Relaxed point defects in Ba2MgO3 (C2/c)

Each is one defect in a periodic cell, named by the atoms that it adds and removes. Nearby atoms may have rearranged, and its site needn't be the most stable one. Unless it was free, the lattice is the bulk crystal's, which may come from another functional.

Mg in place of one O atom (Ba24Mg13O35, charge +3, atomic moments summing to 0.3 μB), relaxed in r2SCAN:
72
Lattice="-8.8573 -5.7073 0.012 -8.8573 5.7073 0.012 0.6426 0 -12.5992" pbc="T T T"
O -3.948 -1.105 -12.17
O -9.952 -1.059 -12.064
O -6.936 4.471 -11.966
Ba -6.691 -1.337 -11.617
Ba -9.637 4.514 -11.609
Ba -12.663 -1.248 -11.491
O -3.325 1.892 -11.095
O -6.24 -3.943 -10.862
O -9.442 1.971 -10.88
Ba -9.596 -3.347 -10.739
Ba -6.808 2.232 -10.658
Mg -3.749 0.024 -10.558
Ba -12.519 2.358 -10.639
Mg -9.705 0.033 -10.474
Mg -15.576 -0.096 -10.348
O -8.337 -0.99 -9.511
O -2.447 -0.981 -9.489
O -5.4 0.017 -9.527
O -17.229 0.001 -9.402
O -14.239 -1.061 -9.317
O -11.277 -0.026 -9.342
Mg -7.012 -0.005 -8.437
Mg -1.153 0.044 -8.43
Mg -12.924 -0.002 -8.31
Ba -6.975 -3.386 -8.233
Ba -10.016 2.358 -8.162
Ba -4.11 2.355 -8.214
O -10.348 -3.751 -8.024
O -7.428 1.888 -8.014
O -13.202 1.923 -7.912
Ba -9.948 -1.21 -7.354
Ba -4.042 -1.173 -7.287
Ba -7.12 4.501 -7.225
O -6.9 -1.1 -6.829
O -12.726 -1.139 -6.694
O -9.935 4.688 -6.746
O -7.321 -4.576 -5.931
O -10.053 0.94 -5.756
O -4.275 1.152 -5.815
Ba -10.085 -4.46 -5.47
Ba -12.749 1.173 -5.353
Ba -7.168 1.199 -5.414
Ba -6.553 -2.358 -4.645
O -3.78 -1.86 -4.615
O -6.974 3.883 -4.556
Ba -13.269 -2.324 -4.444
Ba -9.991 3.405 -4.407
Mg -4.163 0.046 -4.185
Mg -15.957 0.135 -4.236
Mg -9.924 0.003 -4.01
O -8.927 -1.63 -3.348
O -8.692 -5.119 -3.23
O -11.654 -0.128 -3.182
O -5.881 -0.075 -3.219
O -14.526 1.054 -3.249
O -8.756 1.286 -3.13
O -2.93 1.041 -3.007
Mg -8.61 -3.318 -2.415
Mg -7.618 -0.111 -2.328
Mg -13.274 0.066 -2.151
Mg -1.398 0.199 -2.102
Ba -4.231 -2.31 -1.886
Ba -7.545 3.314 -1.898
O -10.411 3.989 -1.677
Ba -11.19 -2.226 -1.623
O -13.796 -1.777 -1.606
Ba -4.826 1.127 -0.973
Ba -10.301 1.228 -0.865
O -9.578 -4.127 -0.799
Ba -15.776 0.837 -0.646
O -7.436 0.822 -0.549
O -13.042 1.123 -0.496

Mg in place of one O atom (Ba24Mg13O35, charge +1, atomic moments summing to 0.4 μB), loosely relaxed in r2SCAN:
72
Lattice="-8.8573 -5.7073 0.012 -8.8573 5.7073 0.012 0.6426 0 -12.5992" pbc="T T T"
O -3.933 -1.122 -12.135
O -6.799 4.565 -12.128
O -9.799 -0.943 -11.946
Ba -6.824 -1.213 -11.7
Ba -9.841 4.474 -11.655
Ba -12.915 -1.465 -11.575
Mg -10.863 0.677 -11.524
O -9.537 1.994 -11.075
O -6.603 -3.805 -10.879
O -3.578 1.844 -10.838
Ba -9.779 -3.648 -10.651
Ba -6.905 2.283 -10.664
Mg -15.675 -0.032 -10.477
Mg -3.878 -0.043 -10.474
Ba -12.995 2.52 -10.476
Mg -9.413 -0.482 -10.002
O -11.362 0.118 -9.69
O -5.501 -0.308 -9.464
O -8.444 5.552 -9.468
O -2.544 -1.014 -9.395
O -14.294 -0.919 -9.399
Mg -12.885 0.004 -8.407
Mg -1.156 -0.103 -8.344
Mg -7.058 0.037 -8.336
Ba -9.984 2.288 -8.203
Ba -7.112 -3.423 -8.107
Ba -4.125 2.293 -8.128
O -10.308 -3.913 -7.903
O -13.269 1.88 -7.908
O -7.043 1.989 -7.907
Ba -4.131 -1.258 -7.188
Ba -7 4.509 -7.207
Ba -10.016 -1.327 -7.042
O -12.662 -1.127 -6.806
O -6.936 -1.134 -6.735
O -9.75 4.524 -6.723
O -10.182 1.078 -5.818
O -4.233 1.064 -5.774
O -7.156 -4.573 -5.72
Ba -9.94 -4.556 -5.305
Ba -12.931 1.174 -5.305
Ba -6.919 1.235 -5.349
O -3.72 -1.97 -4.593
O -6.547 3.826 -4.583
O -9.698 -1.946 -4.511
Ba -12.829 -2.37 -4.375
Ba -9.966 3.33 -4.426
Ba -7.048 -2.329 -4.341
Mg -4.03 -0.06 -4.173
Mg -9.949 -0.009 -4.191
Mg -15.815 0.002 -4.12
O -8.517 0.947 -3.246
O -2.713 0.977 -3.155
O -5.605 -0.093 -3.064
O -8.595 5.641 -3.1
O -11.502 0.107 -3.028
O -14.499 0.944 -2.97
Mg -7.252 -0.036 -2.097
Mg -1.395 -0.03 -2.115
Ba -4.354 -2.426 -1.878
Mg -13.112 -0.013 -1.945
Ba -7.183 3.414 -1.939
Ba -10.347 -2.3 -1.804
O -7.726 -1.901 -1.662
O -10.636 3.784 -1.707
O -13.44 -1.937 -1.637
Ba -9.966 1.357 -1.176
Ba -4.347 1.137 -0.954
Ba -7.423 -4.495 -0.916
O -10.141 -4.61 -0.501
O -7.214 1.125 -0.501
O -12.892 1.011 -0.22

Mg in place of one O atom (Ba24Mg13O35, charge -1, atomic moments summing to 1.1 μB), relaxed in r2SCAN:
72
Lattice="-8.8573 -5.7073 0.012 -8.8573 5.7073 0.012 0.6426 0 -12.5992" pbc="T T T"
O -3.873 -1.119 -12.098
O -6.858 4.576 -12.072
O -9.957 -1.135 -11.956
Ba -6.747 -1.23 -11.674
Ba -12.7 -1.193 -11.561
Ba -9.657 4.469 -11.608
O -6.393 -3.788 -10.884
O -3.463 1.934 -10.923
O -9.31 1.88 -10.823
Ba -6.728 2.324 -10.692
Ba -12.645 2.354 -10.682
Ba -9.694 -3.384 -10.589
Mg -15.604 0.017 -10.479
Mg -3.755 0.021 -10.508
Mg -9.695 -0.015 -10.399
O -5.405 -0.006 -9.519
O -8.348 -5.684 -9.415
O -8.349 -1.048 -9.414
O -14.266 -0.938 -9.397
O -2.429 -0.941 -9.437
O -11.29 0.011 -9.328
Mg -7.002 -0.01 -8.437
Mg -1.094 0.013 -8.354
Mg -12.93 0.024 -8.339
Ba -7.002 -3.379 -8.226
Ba -9.962 2.323 -8.165
Ba -4.071 2.344 -8.176
O -7.347 1.893 -8.021
O -10.332 -3.797 -7.938
O -13.239 1.935 -7.922
Ba -3.989 -1.194 -7.285
Ba -7.032 4.48 -7.222
Ba -9.956 -1.247 -7.123
O -6.76 -1.116 -6.868
O -12.779 -1.129 -6.76
O -9.819 4.576 -6.765
O -7.267 -4.632 -5.875
O -10.115 1.062 -5.797
O -4.181 1.1 -5.837
Ba -7.071 1.179 -5.359
Ba -9.961 -4.51 -5.269
Ba -12.749 1.088 -5.326
Ba -6.276 -2.433 -4.748
O -6.696 3.813 -4.673
O -3.709 -1.865 -4.614
O -10.263 -1.9 -4.491
Ba -12.964 -2.381 -4.398
Ba -9.961 3.391 -4.332
Mg -15.924 0.005 -4.206
Mg -4.057 0.036 -4.187
Mg -9.982 0.091 -4.042
Mg -8.756 -2.169 -3.258
O -5.705 0.173 -3.199
O -14.553 0.947 -3.183
O -8.673 1.367 -3.151
O -8.663 5.488 -3.126
O -11.627 0.315 -3.016
O -2.773 0.925 -3.046
Mg -7.429 0.062 -2.268
Mg -13.269 0.045 -2.047
Mg -1.391 -0.007 -2.026
Ba -4.242 -2.431 -1.873
Ba -7.361 3.396 -1.924
O -13.584 -1.868 -1.644
O -10.576 3.799 -1.553
Ba -10.998 -2.451 -1.483
Ba -7.387 -4.489 -0.983
Ba -4.602 1.072 -0.934
Ba -10.219 1.157 -0.876
O -7.234 1.02 -0.487
O -10.082 -4.64 -0.356
O -13.147 1.09 -0.384

Mg in place of one O atom (Ba24Mg13O35, charge -3, atomic moments summing to 0.4 μB), loosely relaxed in r2SCAN:
72
Lattice="-8.8573 -5.7073 0.012 -8.8573 5.7073 0.012 0.6426 0 -12.5992" pbc="T T T"
O -3.889 -1.168 -12.03
O -10.076 -1.098 -12.021
O -7.023 4.519 -12.03
Ba -6.644 -1.221 -11.737
Ba -12.658 -1.258 -11.596
Ba -9.695 4.436 -11.577
O -6.381 -3.834 -10.886
O -3.467 1.897 -10.872
O -9.362 1.872 -10.809
Ba -9.633 -3.367 -10.745
Ba -12.639 2.299 -10.671
Ba -6.688 2.334 -10.685
Mg -15.632 -0.016 -10.477
Mg -9.726 -0.026 -10.436
Mg -3.746 -0.01 -10.449
O -8.306 -1.035 -9.557
O -14.267 -0.967 -9.478
O -8.357 -5.672 -9.387
O -2.414 -0.962 -9.39
O -5.341 -0.027 -9.378
O -11.296 -0.024 -9.293
Mg -7.033 -0.016 -8.467
Mg -12.993 0.014 -8.368
Ba -7.053 -3.378 -8.29
Mg -1.106 0.06 -8.316
Ba -4.03 2.349 -8.168
Ba -9.988 2.351 -8.163
O -7.409 1.886 -8.075
O -10.287 -3.739 -7.977
O -13.268 1.922 -7.943
Ba -7.035 4.476 -7.261
Ba -9.947 -1.223 -7.156
Ba -3.977 -1.223 -7.222
O -7.028 -1.121 -6.887
O -13.077 -1.112 -6.798
O -9.934 4.599 -6.738
O -7.347 -4.683 -5.921
O -4.256 1.047 -5.91
O -10.042 1.08 -5.779
Ba -7.178 1.201 -5.421
Ba -12.655 0.964 -5.282
Ba -9.938 -4.28 -5.151
Ba -6.387 -2.553 -4.891
O -10.733 -1.766 -4.768
O -6.905 3.792 -4.774
O -3.867 -1.836 -4.509
Ba -13.206 -2.444 -4.396
Ba -9.997 3.431 -4.321
Mg -15.989 -0.027 -4.244
Mg -4.136 0.109 -4.176
Mg -9.872 -0.067 -4.007
O -14.453 0.669 -3.27
O -5.634 0.985 -3.246
O -2.695 0.842 -3.119
O -8.655 1.471 -3.146
O -8.634 5.421 -3.053
O -11.496 0.373 -2.91
Mg -7.974 -2.168 -2.418
Mg -7.232 0.351 -2.307
Mg -13.151 -0.028 -2.024
Mg -1.374 -0.049 -2.007
Ba -7.241 3.386 -1.977
Ba -4.193 -2.531 -1.871
Ba -10.773 -2.382 -1.823
O -13.464 -1.914 -1.592
O -10.596 3.773 -1.524
Ba -16.062 0.951 -0.928
Ba -4.381 1.073 -0.894
Ba -10.082 1.171 -0.872
O -13.264 1.05 -0.38
O -7.163 1.158 -0.432
O -10.359 -4.711 -0.346
